Relaxed structures: amorphous SiO2/HfO2 with an oxide layer of 75% Be and 25% Dy

Each slab has the added oxide between SiO2 below and HfO2 above. Learned potentials melted, quenched and relaxed it. DFT then relaxed only its middle, for up to 12 steps.

A slab (Be6Dy2Hf24O105Si24), relaxed in r2SCAN:
161
Lattice="10.5 0 0 0 10.5 0 0 0 28" pbc="T T F"
O 6.974 1.133 5.199
O 1.548 0.157 5.424
O 4.211 0.313 5.38
O 9.504 0.503 5.389
O 8.792 3.213 5.389
Si 8.408 1.641 5.788
O 10.424 8.464 5.917
O 9.564 5.928 6.037
Si 5.689 0.572 6.05
Si 2.854 0.858 6.096
Si 0.152 10.073 6.083
O 3.076 2.492 6.171
Si 8.686 4.574 6.334
O 7.142 5.053 6.316
O 6.045 9.573 6.544
Si 9.586 7.378 6.814
O 4.683 4.481 6.933
O 8.088 7.968 6.914
O 5.433 1.809 7.087
Si 4.251 2.934 7.232
O 8.391 1.663 7.423
Si 5.97 5.375 7.38
O 5.741 6.997 7.459
Si 6.633 8.383 7.457
O 2.651 0.529 7.706
O 0.215 10.229 7.718
O 0.504 2.255 7.761
O 9.149 4.119 7.828
Si 9.465 2.589 8.225
Si 1.196 0.878 8.34
O 10.138 7.206 8.348
O 3.826 2.789 8.772
O 6.43 4.784 8.816
O 6.766 9.087 8.899
O 3.134 5.165 9.612
O 9.224 2.126 9.791
O 1.278 1.031 9.911
Si 10.371 7.604 9.93
Si 3.721 3.719 10.057
O 1.299 6.93 10.094
O 6.913 0.82 10.317
Si 6.392 9.794 10.259
Si 6.473 4.6 10.405
O 0.091 9.061 10.635
O 4.83 9.664 10.574
Si 2.562 6.219 10.705
Si 7.983 1.94 10.84
O 9.128 6.991 10.826
O 7.486 3.472 10.93
O 5.057 4.045 10.897
O 6.741 6.075 10.959
O 3.717 7.268 11.123
O 2.845 2.96 11.16
Be 0.972 1.545 11.278
O 7.157 8.791 11.353
Si 7.71 7.195 11.553
Si 3.966 8.791 11.66
O 2.552 9.526 11.776
O 1.991 5.358 11.943
Si 0.933 9.441 12.022
O 0.717 2.952 12.225
O 0.51 0.492 12.387
O 8.333 1.409 12.354
Si 2.12 3.801 12.356
Be 6.525 8.729 12.91
O 4.893 8.729 12.993
O 7.312 7.251 13.124
O 0.719 8.382 13.195
O 2.94 3.816 13.71
Si 7.53 0.856 13.775
O 6.976 9.849 13.846
Hf 10.345 2.034 13.874
O 6.852 4.49 14.04
O 6.337 1.841 14.106
Be 6.747 6.171 14.253
Be 1.478 7.831 14.411
Be 5.99 3.242 14.505
O 9.386 3.71 14.475
O 8.819 0.99 14.765
O 5.284 6.533 14.759
O 2.283 6.557 14.804
Hf 3.793 5.157 14.939
O 1.261 1.822 15.082
Si 8.129 4.473 15.114
O 8.114 6.098 15.317
Dy 5.15 8.784 15.348
O 4.95 3.442 15.603
O 1.414 8.616 15.761
Be 0.151 9.431 15.993
O 3.977 10.387 16.444
O 7.612 3.758 16.51
O 3.041 5.173 16.739
O 9.616 8.607 16.748
O 10.467 0.295 16.768
O 6.777 8.62 16.817
O 6.713 0.814 16.946
Hf 4.939 1.698 16.972
Dy 8.645 1.747 17.035
O 10.351 6.072 16.978
Hf 1.715 6.809 16.968
Hf 1.359 1.792 17.128
O 10.394 3.147 17.069
O 3.919 7.654 17.081
O 3.154 2.556 17.211
Hf 8.414 7.059 17.181
O 6.439 6.21 17.428
Si 5.076 6.887 18.017
Hf 3.349 9.586 18.342
O 1.747 0.246 18.485
Hf 3.186 4.164 18.511
Hf 6.886 4.387 18.496
Hf 10.334 4.54 18.504
Hf 10.23 9.566 18.494
Hf 6.818 9.824 18.462
O 8.546 5.588 18.645
O 1.561 8.208 18.642
O 4.948 0.284 18.733
O 8.624 0.278 18.686
O 5.237 3.033 18.652
O 1.629 5.518 18.695
O 8.43 3.062 18.934
O 4.672 5.593 18.883
O 1.472 2.992 18.997
O 5.242 8.197 18.993
O 8.526 8.246 18.954
O 3.292 4.137 20.595
O 6.804 4.135 20.598
O 10.3 4.137 20.598
O 3.296 9.385 20.59
O 6.804 9.385 20.592
O 10.299 9.385 20.591
O 3.295 1.608 20.79
O 6.8 1.607 20.787
O 10.297 1.609 20.792
O 3.298 6.857 20.79
O 6.796 6.855 20.786
O 10.296 6.856 20.791
Hf 1.546 2.724 21.081
Hf 5.047 2.722 21.074
Hf 8.549 2.726 21.079
Hf 1.546 7.971 21.072
Hf 5.048 7.972 21.075
Hf 8.547 7.973 21.073
Hf 3.296 0.133 22.177
Hf 6.799 0.136 22.177
Hf 10.297 0.133 22.178
Hf 3.296 5.385 22.182
Hf 6.797 5.388 22.181
Hf 10.296 5.386 22.184
O 5.044 4.09 22.546
O 1.549 9.336 22.547
O 5.048 9.34 22.545
O 8.55 9.339 22.548
O 1.546 1.279 22.608
O 5.048 1.281 22.599
O 8.546 1.283 22.606
O 1.549 4.09 22.558
O 8.552 4.091 22.556
O 1.546 6.533 22.605
O 5.048 6.533 22.608
O 8.543 6.534 22.605

A slab (Be6Dy2Hf24O105Si24), relaxed in r2SCAN:
161
Lattice="10.5 0 0 0 10.5 0 0 0 28" pbc="T T F"
O 3.003 5.303 5.178
O 2.218 7.992 5.211
O 0.328 6.162 5.411
O 0.389 10.054 5.448
O 3.007 0.001 5.741
O 3.948 2.685 5.732
Si 1.937 6.441 5.716
O 8.006 0.011 5.869
O 9.13 8.247 5.937
Si 4.059 4.326 6.024
O 5.602 4.932 5.958
Si 1.809 9.397 5.973
O 8.254 5.712 6.176
Si 9.46 9.825 6.232
Si 9.542 6.713 6.289
Si 3.913 1.186 6.45
O 5.473 0.71 6.606
Si 6.841 5.403 6.955
Si 6.946 0.243 7.112
O 2.064 6.485 7.341
O 3.537 4.511 7.505
O 1.465 8.93 7.536
O 9.767 10.467 7.722
O 6.519 6.773 7.779
O 10.076 6.903 7.816
O 3.166 1.264 7.896
O 7.048 4.171 8.011
O 6.835 9.361 7.982
O 7.665 1.368 8.064
Si 1.074 7.456 8.176
Si 9.141 1.09 8.738
Si 6.793 7.977 8.838
O 10.055 2.446 8.974
Si 3.531 4.163 9.044
O 2.152 3.359 9.319
Si 3.36 0.683 9.43
O 4.943 3.452 9.408
O 3.384 9.557 9.376
Si 6.529 3.822 9.553
Si 0.585 3.365 9.787
O 0.112 4.9 9.791
O 1.065 7.348 9.785
O 8.081 7.852 9.793
O 5.454 7.971 9.758
O 3.498 5.528 9.877
O 4.831 1.045 10.044
O 8.957 0.568 10.237
O 7.414 2.739 10.397
Si 4.216 8.698 10.475
O 2.336 1.102 10.63
O 6.559 5.108 10.569
Si 0.48 6.154 10.748
Si 8.047 1.467 11.245
O 3.25 7.693 11.24
O 0.497 2.798 11.284
Si 3.262 6.114 11.344
Si 8.418 7.679 11.391
Si 5.26 0.56 11.533
O 9.618 6.543 11.518
O 6.835 0.49 11.644
O 4.7 9.58 11.73
O 1.722 5.75 11.781
Si 1.686 1.907 11.911
Si 6.217 5.753 12.015
O 7.021 7.14 12.069
O 8.935 8.943 12.165
O 4.575 5.715 12.269
O 8.842 1.709 12.603
O 4.674 1.458 12.727
O 2.546 2.991 12.761
O 1.115 0.823 12.974
O 6.829 4.963 13.333
Dy 9.663 10.211 13.651
Be 8.341 2.29 14.031
O 6.726 2.498 14.037
Be 6.084 3.884 14.102
Be 8.334 5.063 14.064
Si 5.232 1.866 14.183
O 9.034 3.736 14.397
Be 1.21 1.159 14.47
O 4.622 3.434 14.464
Hf 2.528 3.79 14.585
O 8.537 1.025 15
O 1.137 5.109 15.014
O 8.54 6.23 14.984
O 1.067 2.571 15.062
Be 10.396 3.81 15.198
O 4.97 0.792 15.288
O 0.87 10.465 15.309
Be 9.291 7.421 15.53
O 9.067 8.93 15.499
Hf 8.197 10.45 16.602
O 3.066 4.207 16.651
O 6.279 4.114 16.816
O 10.126 4.083 16.795
O 10.164 6.873 16.812
O 6.392 9.384 16.76
O 2.993 1.53 16.951
Dy 8.169 5.299 17.009
O 3.03 6.703 16.971
O 6.328 6.675 16.982
O 3.105 9.515 16.989
Hf 1.307 5.477 17.11
Hf 1.425 0.23 17.166
Hf 4.823 0.157 17.222
Hf 4.726 5.464 17.338
O 9.827 1.034 17.5
O 6.802 1.262 17.476
Hf 10.153 2.788 18.407
Hf 6.366 2.884 18.447
Hf 3.021 8.101 18.44
Hf 6.527 8.097 18.366
O 1.081 9.168 18.424
O 8.396 9.187 18.375
Hf 3.005 2.825 18.463
Hf 9.969 7.945 18.526
O 8.276 3.495 18.642
O 1.336 4.02 18.595
O 4.644 4.048 18.78
O 4.82 9.181 18.754
O 1.351 1.483 18.95
O 4.697 1.468 18.906
O 8.295 6.61 18.891
O 1.245 6.656 18.906
O 4.705 6.684 18.953
O 3.009 2.547 20.592
O 6.506 2.547 20.588
O 10.007 2.549 20.589
O 3.009 7.794 20.575
O 6.513 7.798 20.574
O 10.016 7.795 20.573
O 3.011 0.019 20.779
O 6.509 0.021 20.783
O 10.012 0.021 20.777
O 3.012 5.265 20.775
O 6.511 5.268 20.767
O 10.011 5.267 20.773
Hf 1.261 1.136 21.071
Hf 4.76 1.137 21.075
Hf 8.261 1.137 21.072
Hf 1.262 6.382 21.055
Hf 4.761 6.384 21.054
Hf 8.261 6.385 21.053
Hf 3.011 3.8 22.173
Hf 6.51 3.803 22.169
Hf 10.009 3.801 22.171
Hf 3.01 9.043 22.163
Hf 6.511 9.045 22.165
Hf 10.013 9.044 22.161
O 1.256 2.502 22.546
O 4.762 2.505 22.549
O 8.258 2.507 22.544
O 1.261 7.746 22.531
O 4.764 7.752 22.526
O 8.264 7.752 22.526
O 1.261 4.945 22.589
O 4.762 4.949 22.589
O 8.258 4.951 22.587
O 1.261 10.188 22.593
O 4.757 10.192 22.598
O 8.264 10.193 22.593

A slab (Be6Dy2Hf24O105Si24), relaxed in r2SCAN:
161
Lattice="10.5 0 0 0 10.5 0 0 0 28" pbc="T T F"
O 0.218 3.483 5.347
O 7.656 1.917 5.421
O 2.867 2.865 5.385
O 5.545 3.432 5.352
O 0.972 0.906 5.484
O 0.403 8.743 5.541
O 8.999 10.304 5.54
O 10.279 6.094 5.658
O 8.203 4.44 5.756
Si 1.363 2.436 5.874
Si 7.058 3.302 5.969
Si 9.795 4.607 6.108
O 2.228 7.192 6.07
Si 0.024 10.211 6.062
Si 4.264 2.882 6.231
Si 7.805 0.562 6.285
Si 0.621 7.326 6.281
O 6.435 10.212 6.281
O 4.045 9.175 6.531
O 4.459 1.349 6.76
Si 3.308 7.849 7.079
Si 5.028 10.358 7.064
O 4.31 6.599 7.369
O 1.403 2.57 7.495
O 6.815 3.069 7.539
O 4.238 3.925 7.489
O 10.083 4.404 7.719
O 0.079 10.281 7.699
O 8.265 0.832 7.83
O 2.075 5.135 7.9
O 0.199 7.421 7.865
Si 3.682 5.298 8.122
Si 1.043 3.939 8.295
O 2.537 8.238 8.468
O 5.268 10.115 8.643
Si 9.358 0.05 8.752
Si 1.188 7.648 9.064
Si 6.688 2.998 9.234
O 8.908 9.162 9.354
O 6.975 4.547 9.536
O 3.954 5.54 9.681
O 5.258 2.495 9.821
O 7.656 7.04 9.791
O 10.028 1.005 9.861
O 0.861 3.945 9.883
O 4.581 8.125 10.174
Si 5.205 9.614 10.161
O 7.667 2.133 10.303
O 2.781 2.419 10.302
O 0.92 7.244 10.503
Si 7.992 8.463 10.505
Si 7.274 5.704 10.605
O 6.713 9.446 10.7
Si 4.494 6.635 10.764
O 4.322 0.233 10.905
Si 4.189 1.866 10.924
Si 1.673 3.28 11.124
O 5.874 6.068 11.348
Si 0.042 0.844 11.395
O 0.871 10.031 11.639
O 8.413 5.25 11.652
Si 7.721 1.727 11.891
O 0.69 2.245 11.88
O 3.422 6.732 11.938
O 8.748 8.261 11.87
O 2.16 4.435 12.162
O 9.088 0.768 12.278
O 4.096 2.366 12.429
Dy 0.267 8.151 12.45
O 6.52 0.988 12.631
O 7.876 3.022 12.875
Si 2.74 5.714 12.975
Si 8.217 4.62 13.153
O 1.575 6.647 13.654
Be 3.575 2.598 13.843
O 6.886 5.305 13.752
Be 9.121 10.427 13.8
O 9.502 4.741 14.067
O 3.748 5.467 14.213
O 10.058 9.311 14.169
Hf 6.504 1.696 14.584
O 2.353 2.666 14.748
O 4.849 2.886 14.758
O 8.162 0.458 14.853
Hf 5.525 4.784 15.066
Be 9.858 5.282 15.413
O 10.171 6.836 15.515
Be 10.269 8.594 15.515
O 7.263 3.279 15.564
Hf 1.664 6.756 15.709
O 1.221 8.614 16.228
O 6.07 0.83 16.301
O 1.281 4.915 16.36
Hf 2.832 3.157 16.538
O 6.361 5.808 16.543
O 4.144 4.686 16.745
Hf 8.024 0.004 16.849
O 9.367 8.884 16.805
O 9.636 1.554 16.906
O 9.272 4.89 16.884
O 3.593 1.377 17.192
Dy 8.105 6.975 17.207
O 6.848 8.886 17.201
Hf 8.292 3.087 17.302
O 3.654 8.668 17.414
Be 3.252 10.358 17.77
O 1.655 6.856 18.028
O 1.478 3.143 18.113
Be 3.039 7.461 18.129
O 7.439 1.289 18.246
Hf 0.362 8.701 18.235
Hf 5.403 1.713 18.32
O 6.673 3.586 18.298
Hf 0.357 4.999 18.278
O 1.688 10.36 18.298
Hf 5.434 5.132 18.352
Hf 0.403 1.454 18.476
Hf 5.434 8.451 18.472
O 6.666 6.808 18.808
O 9.724 6.846 18.781
O 4.298 3.341 18.938
O 9.61 3.366 18.922
O 4.147 6.774 18.909
O 9.646 10.274 18.905
O 4.571 10.367 18.917
O 0.293 1.584 20.544
O 5.542 1.583 20.543
O 0.295 5.085 20.546
O 5.545 5.085 20.545
O 0.294 8.584 20.544
O 5.544 8.584 20.545
O 3.015 1.582 20.739
O 8.266 1.581 20.738
O 3.015 5.08 20.74
O 8.266 5.081 20.74
O 3.016 8.579 20.74
O 8.265 8.581 20.74
Hf 4.129 3.33 21.028
Hf 9.381 3.33 21.028
Hf 4.13 6.831 21.029
Hf 9.38 6.832 21.028
Hf 4.129 10.331 21.027
Hf 9.379 10.331 21.027
Hf 1.543 1.58 22.128
Hf 6.793 1.579 22.128
Hf 1.544 5.079 22.131
Hf 6.794 5.079 22.13
Hf 1.544 8.578 22.13
Hf 6.794 8.579 22.128
O 0.247 3.333 22.502
O 5.498 3.333 22.5
O 0.247 6.835 22.504
O 5.497 6.834 22.503
O 0.248 10.333 22.501
O 5.497 10.335 22.501
O 2.69 3.329 22.554
O 7.94 3.329 22.552
O 2.688 6.827 22.553
O 7.938 6.829 22.552
O 2.689 10.329 22.55
O 7.939 10.329 22.551

A slab (Be6Dy2Hf24O105Si24), relaxed in r2SCAN:
161
Lattice="10.5 0 0 0 10.5 0 0 0 28" pbc="T T F"
O 1.528 5.65 5.268
O 10.086 7.745 5.367
O 4.692 8.739 5.409
O 2.846 0.21 5.517
O 0.362 1.265 5.543
O 2.357 2.89 5.47
O 7.409 8.107 5.456
O 3.949 4.829 5.893
Si 0.961 7.053 5.95
O 2.122 8.178 5.888
O 8.904 10.155 5.937
Si 1.901 1.433 6.031
Si 2.369 4.428 6.023
Si 8.849 8.543 6.089
Si 3.306 9.261 6.115
O 8.444 2.309 6.169
O 6.804 4.389 6.182
Si 5.981 8.136 6.219
Si 9.491 1.085 6.389
Si 5.364 5.053 6.663
O 5.612 6.641 6.703
Si 8.04 3.655 6.992
O 9.398 4.539 7.244
O 1.598 4.3 7.479
O 0.579 6.617 7.467
O 6.166 9.104 7.527
O 1.927 1.31 7.664
O 8.875 8.168 7.663
O 3.611 9.394 7.715
O 9.86 1.13 7.976
Si 0.256 5.11 7.982
O 5.057 4.369 8.094
O 7.438 3.297 8.469
Si 4.966 9.235 8.606
Si 0.757 1.27 8.781
O 7.303 6.044 8.933
Si 6.511 4.547 8.994
Si 8.248 7.516 9.095
O 5.033 0.166 9.358
O 0.228 5.114 9.584
O 1.052 2.559 9.706
O 4.504 8.057 9.662
O 0.821 10.427 9.723
O 1.704 7.334 9.944
O 9.537 7.263 10.042
O 7.169 1.462 10.065
O 7.313 8.436 10.058
Si 0.406 6.496 10.447
Si 5.742 0.883 10.574
O 6.22 4.348 10.564
Si 3.119 7.805 10.623
O 9.591 2.556 11.234
O 2.739 9.312 11.205
Si 8.268 1.677 11.254
O 4.949 2.128 11.28
Si 0.722 2.535 11.297
Be 7.68 9.335 11.322
Si 1.333 10.152 11.251
O 8.689 0.133 11.446
O 3.638 6.612 11.527
Dy 5.754 6.512 11.717
O 6.109 10.25 11.716
O 1.403 1.171 11.862
Si 5.91 3.325 11.858
O 0.507 6.15 12.019
O 7.315 2.548 12.316
O 1.219 3.696 12.266
O 0.348 9.323 12.28
O 8.21 8.719 12.692
Be 9.362 9.959 12.738
O 5.397 4.456 12.855
O 5.306 8.141 12.962
Si 0.945 5.047 13.149
Si 5.453 9.687 13.163
O 7.434 6.183 13.289
O 4.182 0.084 13.596
Be 1.088 9.075 13.702
O 9.314 0.616 13.925
Si 8.146 7.563 13.852
O 2.247 5.343 14.054
Be 4.509 1.489 14.335
O 10.281 4.837 14.282
O 9.685 7.416 14.337
O 2.225 8.241 14.333
O 6.48 10.098 14.346
O 1.273 10.451 14.344
O 5.799 2.274 14.477
Be 0.236 1.019 14.551
Hf 7.558 1.247 14.8
Dy 6.605 4.577 14.772
Be 9.72 6.084 15.018
O 3.245 1.676 15.148
O 8.164 3.122 15.157
O 7.296 7.895 15.178
O 0.535 2.311 15.435
Hf 2.98 6.727 15.396
Hf 2.982 9.968 15.402
O 4.388 8.127 15.847
Hf 2.417 3.196 16.05
O 3.739 4.793 16.172
Hf 9.737 3.681 16.276
O 8.911 5.594 16.268
Hf 6.25 8.999 16.387
O 7.654 0.311 16.56
O 6.247 5.535 16.67
O 4.71 10.497 16.674
O 1.665 10.087 16.85
O 1.759 7.011 16.887
O 1.007 4.362 17.036
O 2.577 2.211 17.765
O 9.063 2.617 17.802
O 5.257 2.852 17.8
O 7.133 8.015 17.875
Hf 4.881 4.727 17.983
Hf 7.872 6.217 18.033
Hf 1.367 0.709 18.357
Hf 8.265 0.956 18.426
Hf 4.629 1.071 18.364
Hf 1.242 5.871 18.362
O 9.95 0.032 18.841
O 9.799 5.586 18.808
O 6.398 0.243 18.897
O 3.031 5.129 18.883
O 6.572 5.085 19.004
O 3.035 10.431 19.008
O 1.2 1.239 20.561
O 4.701 1.237 20.563
O 8.204 1.24 20.562
O 1.203 6.487 20.56
O 4.702 6.487 20.558
O 8.202 6.49 20.56
O 1.206 3.961 20.757
O 4.704 3.961 20.758
O 8.204 3.962 20.756
O 1.208 9.212 20.759
O 4.704 9.211 20.758
O 8.204 9.213 20.757
Hf 2.955 5.076 21.045
Hf 6.454 5.076 21.044
Hf 9.955 5.076 21.043
Hf 2.957 10.326 21.048
Hf 6.454 10.326 21.047
Hf 9.956 10.326 21.045
Hf 1.205 2.489 22.146
Hf 4.705 2.491 22.147
Hf 8.205 2.491 22.146
Hf 1.206 7.739 22.145
Hf 4.704 7.738 22.145
Hf 8.203 7.74 22.145
O 2.952 1.198 22.517
O 6.454 1.197 22.517
O 9.955 1.194 22.518
O 2.956 6.447 22.515
O 6.453 6.446 22.515
O 9.953 6.444 22.515
O 2.955 3.639 22.575
O 6.455 3.638 22.572
O 9.955 3.635 22.568
O 2.955 8.888 22.577
O 6.454 8.887 22.573
O 9.955 8.884 22.568

A slab (Be6Dy2Hf24O105Si24), relaxed in r2SCAN:
161
Lattice="10.5 0 0 0 10.5 0 0 0 28" pbc="T T F"
O 2.196 9.582 5.241
O 3.457 1.497 5.38
O 4.907 9.695 5.399
O 2.229 6.995 5.526
O 3.56 4.339 5.623
O 10.252 8.343 5.756
Si 3.481 10.419 5.811
Si 1.383 8.343 5.96
O 7.583 8.795 6.011
Si 3.714 2.834 6.31
Si 2.72 5.62 6.29
O 10.402 2.577 6.521
Si 6.082 9.27 6.476
O 9.355 0.16 6.596
O 1.267 4.969 6.61
Si 9.071 9.065 6.667
O 5.261 2.635 6.83
O 6.335 0.138 7.291
Si 0.986 3.529 7.285
O 5.471 8.047 7.34
Si 9.438 1.567 7.377
O 2.467 2.821 7.407
O 7.912 2.169 7.53
O 3.667 6.087 7.536
O 3.37 10.364 7.452
Si 6.341 1.71 7.646
O 1.453 8.596 7.566
Si 4.519 7.212 8.349
O 9.073 8.654 8.256
Si 2.511 9.425 8.47
O 0.241 3.894 8.658
O 10.253 1.353 8.771
O 9.43 6.233 8.996
O 3.45 8.221 9.06
O 5.926 1.573 9.266
O 5.461 6.433 9.341
Si 9.338 7.752 9.544
O 1.697 10.31 9.522
Si 10.216 4.962 9.764
Si 0.611 0.927 10.032
O 6.569 9.605 10.337
O 0.147 8.254 10.351
Si 5.723 0.49 10.46
O 1.583 2.048 10.74
O 8.187 7.699 10.67
O 4.185 10.492 10.668
O 9.215 4.215 10.81
O 0.921 5.416 10.815
Si 5.53 5.927 10.849
O 6.83 5.016 10.866
O 9.99 0.517 11.062
O 4.258 5.054 11.26
Si 6.987 8.45 11.412
O 5.768 7.303 11.724
O 2.347 8.757 11.669
Si 7.982 4.486 11.818
Si 0.75 8.555 11.811
O 6.109 1.087 11.914
Si 3.454 9.899 11.99
Si 1.937 2 12.327
Si 1.085 5.679 12.423
O 7.485 3.114 12.495
Be 9.957 0.552 12.577
O 2.691 0.613 12.741
O 2.945 3.194 12.683
O 0.488 7.183 12.709
Si 3.77 4.595 12.756
O 7.17 8.83 12.948
O 0.147 9.609 12.882
Si 7.141 1.621 13.001
O 2.575 5.688 13.022
O 0.518 2.013 13.15
O 8.161 5.433 13.131
O 4.467 9.221 13.077
O 8.518 0.811 13.309
O 0.144 4.747 13.388
Be 5.855 8.161 13.462
O 5 4.603 13.75
Be 10.293 3.232 13.805
Be 9.417 5.625 14.009
O 6.55 1.84 14.523
O 9.106 3.135 14.729
Dy 6.835 4.16 14.816
Dy 0.006 8.547 14.799
O 5.43 7.65 14.893
Hf 3.917 8.914 15.046
O 9.502 6.603 15.178
O 2.128 7.989 15.222
Hf 8.579 1.227 15.439
O 9.987 10.431 15.681
O 4.276 0.122 15.879
O 7.145 0.127 16.516
O 5.626 3.557 16.606
O 7.303 5.53 16.574
Hf 5.489 1.481 16.725
O 8.014 2.463 17.002
O 0.236 8.158 17.008
O 3.964 8.242 17.02
Hf 2.123 7.049 17.094
O 7.391 7.992 17.06
O 3.656 5.697 17.207
Hf 9.035 6.772 17.184
O 3.551 2.206 17.259
O 0.827 5.571 17.335
Hf 5.638 6.829 17.261
O 0.369 2.263 17.433
Be 2.031 1.86 17.809
Be 9.325 1.833 17.964
Hf 4.118 3.937 18.24
Hf 7.301 4.043 18.246
O 2.033 0.241 18.265
Hf 7.333 9.591 18.297
O 5.488 0.222 18.41
O 9.133 0.296 18.398
Hf 0.247 9.605 18.434
Hf 0.269 4.015 18.458
O 9.019 5.275 18.457
Hf 3.81 9.661 18.484
O 5.742 5.392 18.618
O 2.121 8.157 18.84
O 5.712 2.805 18.936
O 2.153 3.212 18.922
O 5.617 8.194 18.867
O 9.119 8.232 18.885
O 9.078 2.919 19.04
O 0.371 9.383 20.533
O 3.868 9.382 20.533
O 7.37 9.383 20.535
O 0.372 4.135 20.551
O 3.871 4.133 20.552
O 7.373 4.135 20.551
O 0.373 1.612 20.742
O 3.876 1.609 20.741
O 7.375 1.611 20.743
O 0.372 6.856 20.734
O 3.873 6.857 20.736
O 7.372 6.856 20.735
Hf 2.125 2.726 21.037
Hf 5.624 2.725 21.038
Hf 9.123 2.727 21.037
Hf 2.122 7.974 21.018
Hf 5.623 7.973 21.017
Hf 9.123 7.972 21.018
Hf 0.373 0.137 22.121
Hf 3.874 0.135 22.12
Hf 7.374 0.137 22.122
Hf 0.372 5.393 22.131
Hf 3.872 5.394 22.131
Hf 7.372 5.393 22.132
O 2.12 4.101 22.506
O 5.622 4.102 22.506
O 9.121 4.101 22.507
O 2.124 9.348 22.486
O 5.621 9.348 22.484
O 9.126 9.346 22.485
O 2.124 1.287 22.557
O 5.626 1.286 22.56
O 9.124 1.286 22.559
O 2.121 6.543 22.551
O 5.622 6.543 22.553
O 9.122 6.542 22.553

A slab (Be6Dy2Hf24O105Si24), relaxed in r2SCAN:
161
Lattice="10.5 0 0 0 10.5 0 0 0 28" pbc="T T F"
O 2.8 1.732 5.175
O 3.78 4.45 5.268
O 2.109 9.531 5.407
O 5.702 6.305 5.523
O 2.849 6.98 5.6
Si 4.111 5.93 5.918
Si 3.501 2.99 5.957
O 8.087 7.658 5.993
Si 2.239 0.499 6.105
Si 1.842 8.138 6.249
O 0.204 7.961 6.305
O 4.866 2.257 6.447
O 8.111 5.045 6.395
Si 7.133 6.383 6.395
O 0.777 1.049 6.532
O 9.102 10.183 6.51
O 8.94 2.442 6.82
Si 9.228 8.556 6.763
Si 9.775 1.052 7.119
O 2.535 3.349 7.222
O 3.264 0.193 7.386
Si 8.142 3.76 7.421
O 4.159 5.885 7.542
O 6.579 3.515 7.699
O 2.259 8.384 7.818
Si 5.511 2.351 7.921
O 6.653 6.576 7.937
O 4.837 8.443 7.951
Si 3.508 9.333 8.28
Si 5.133 6.892 8.386
O 8.918 8.432 8.353
O 6.283 1.079 8.567
O 9.939 0.973 8.739
Si 2.794 3.078 8.791
O 8.663 4.085 8.931
O 4.367 2.756 8.99
O 1.764 2.034 9.413
O 2.6 4.476 9.649
O 3.958 10.033 9.666
Si 0.666 0.917 9.828
Si 5.499 0.198 9.899
O 1.337 9.982 9.933
O 5.114 6.915 9.974
Si 8.925 8.534 9.971
O 7.782 7.461 10.376
Si 8.332 3.799 10.49
O 8.661 10.022 10.543
O 6.13 9.322 10.553
O 8.089 2.222 10.744
Si 6.273 7.729 10.827
O 10.204 7.895 10.835
O 7.01 4.654 10.911
O 5.292 1.232 11.085
Si 2.897 5.195 11.064
O 2.553 6.734 11.198
O 10.439 1.268 11.262
O 9.664 4.294 11.336
Si 8.838 0.919 11.407
Dy 2.372 8.91 11.459
O 4.386 4.818 11.641
Si 5.938 5.206 12.006
O 1.843 4.35 12.173
O 6.075 6.86 12.201
Si 10.113 7.633 12.435
Si 4.386 1.015 12.465
O 3.236 2.122 12.518
Si 0.214 4.486 12.525
O 3.79 10.022 12.514
O 8.28 0.726 12.885
O 0.099 6.083 12.979
O 8.761 8.012 13.097
O 0.962 8.261 13.149
Be 2.882 3.392 13.155
O 6.339 4.495 13.397
O 5.479 1.304 13.626
O 10.478 3.591 13.816
Be 1.219 6.924 13.91
Be 7.697 8.142 14.124
O 3.413 4.104 14.409
Hf 7.144 0.919 14.532
O 6.904 9.438 14.528
Si 10.148 2.541 15.037
Hf 5.357 4.21 15.025
O 0.751 1.356 15.064
O 8.581 2.231 15.093
O 1.82 6.412 15.166
O 7.178 7.196 15.233
Be 3.082 5.412 15.28
O 4.557 6.091 15.353
Be 6.222 8.427 15.479
O 5.718 2.42 15.858
O 0.065 3.185 16.502
O 5.319 8.632 16.689
O 2.968 -0.001 16.846
O 6.341 4.893 16.831
O 3.09 2.452 16.94
O 2.996 5.078 16.934
O 6.827 0.442 16.99
Hf 1.297 1.393 17.004
Dy 8.088 6.451 17.04
Hf 4.738 1.198 17.124
O 10.094 5.634 17.11
Hf 1.418 6.439 17.23
O 9.815 0.616 17.301
Hf 4.85 6.536 17.314
O 8.496 8.485 17.607
Be 8.251 1.093 17.734
O 0.919 8.326 17.707
O 3.202 7.397 18.045
O 8.25 2.644 18.185
Hf 6.618 9.22 18.319
Hf 10.028 3.936 18.358
O 6.426 7.218 18.361
Hf 2.872 9.303 18.419
Hf 3.033 3.765 18.484
Hf 6.598 3.772 18.53
Hf 9.95 9.533 18.452
O 4.956 2.536 18.612
O 1.2 2.716 18.657
O 4.745 10.254 18.838
O 1.313 0.02 18.946
O 4.738 5.125 18.945
O 8.239 5.082 18.943
O 1.329 5.236 18.936
O 8.158 0.037 19.049
O 3.008 3.996 20.601
O 6.508 3.995 20.603
O 10.008 3.997 20.604
O 3.009 9.244 20.601
O 6.508 9.245 20.602
O 10.007 9.246 20.601
O 3.009 1.272 20.797
O 6.509 1.272 20.799
O 10.008 1.273 20.798
O 3.009 6.522 20.799
O 6.51 6.522 20.798
O 10.01 6.524 20.795
Hf 1.258 0.16 21.083
Hf 4.759 0.159 21.086
Hf 8.257 0.161 21.085
Hf 1.258 5.41 21.086
Hf 4.758 5.41 21.086
Hf 8.259 5.409 21.086
Hf 3.009 2.745 22.184
Hf 6.508 2.747 22.186
Hf 10.009 2.746 22.186
Hf 3.009 7.996 22.186
Hf 6.51 7.995 22.185
Hf 10.009 7.995 22.184
O 1.258 1.599 22.609
O 4.758 1.599 22.61
O 8.259 1.601 22.611
O 1.262 4.04 22.558
O 4.755 4.04 22.559
O 8.255 4.042 22.561
O 1.258 6.849 22.611
O 4.759 6.849 22.61
O 8.261 6.849 22.611
O 1.257 9.29 22.557
O 4.758 9.29 22.559
O 8.257 9.29 22.558
